Relaxed crystal structures

Sr2MnTeO6 (P21/c), relaxed in r2SCAN+U:
{"group": "P2_1/c", "cell": {"a": 5.705, "b": 5.691, "c": 9.842, "beta": 125.31}, "sites": [["Sr", "4e", 0.2541, 0.0224, 0.75], ["Mn", "2a", 0, 0, 0], ["Te", "2d", 0.5, 0, 0.5], ["O", "4e", 0.2035, 0.0099, 0.2633], ["O", "4e", 0.2679, 0.7101, 0.0309], ["O", "4e", 0.3247, 0.2348, 0.0319]]}

LiLa2MnO6 (P21/c), relaxed in r2SCAN+U:
{"group": "P2_1/c", "cell": {"a": 5.53, "b": 5.377, "c": 9.485, "beta": 125.67}, "sites": [["La", "4e", 0.2508, 0.0213, 0.7482], ["Li", "2a", 0, 0, 0], ["Mn", "2d", 0.5, 0, 0.5], ["O", "4e", 0.1941, 0.0041, 0.2601], ["O", "4e", 0.2753, 0.7178, 0.0356], ["O", "4e", 0.3178, 0.2334, 0.0332]]}

Ba2NiMnO6 (P-3m1), relaxed in r2SCAN+U:
{"group": "P-3m1", "cell": {"a": 5.684, "c": 4.819}, "sites": [["Ba", "2d", "1/3", "2/3", 0.7311], ["Mn", "1a", 0, 0, 0], ["Ni", "1b", 0, 0, 0.5], ["O", "6i", 0.1476, 0.8524, 0.2534]]}

Sr2MnFeO6 (P63/mmc), relaxed in r2SCAN+U:
{"group": "P6_3/mmc", "cell": {"a": 5.454, "c": 17.942}, "sites": [["Sr", "2a", 0, 0, 0], ["Sr", "4f", "1/3", "2/3", 0.1297], ["Sr", "2d", "1/3", "2/3", 0.75], ["Mn", "4e", 0, 0, 0.1803], ["Fe", "4f", "1/3", "2/3", 0.5613], ["O", "6g", 0.5, 0, 0], ["O", "12k", 0.833, 0.666, 0.1235], ["O", "6h", 0.153, 0.306, 0.25]]}

Sr2MnFeO6 (R-3m), relaxed in r2SCAN+U:
{"group": "R-3m", "cell": {"a": 5.451, "c": 53.854}, "sites": [["Sr", "3a", 0, 0, 0], ["Sr", "6c", 0, 0, 0.7077], ["Sr", "6c", 0, 0, 0.4179], ["Sr", "6c", 0, 0, 0.1244], ["Sr", "3b", 0, 0, 0.5], ["Fe", "6c", 0, 0, 0.3541], ["Fe", "6c", 0, 0, 0.0618], ["Mn", "6c", 0, 0, 0.768], ["Mn", "6c", 0, 0, 0.8143], ["O", "9e", 0.5, 0, 0], ["O", "18h", 0.5016, 0.4984, 0.7075], ["O", "18h", 0.4999, 0.5001, 0.4157], ["O", "18h", 0.514, 0.486, 0.1247], ["O", "9d", 0.5, 0, 0.5]]}
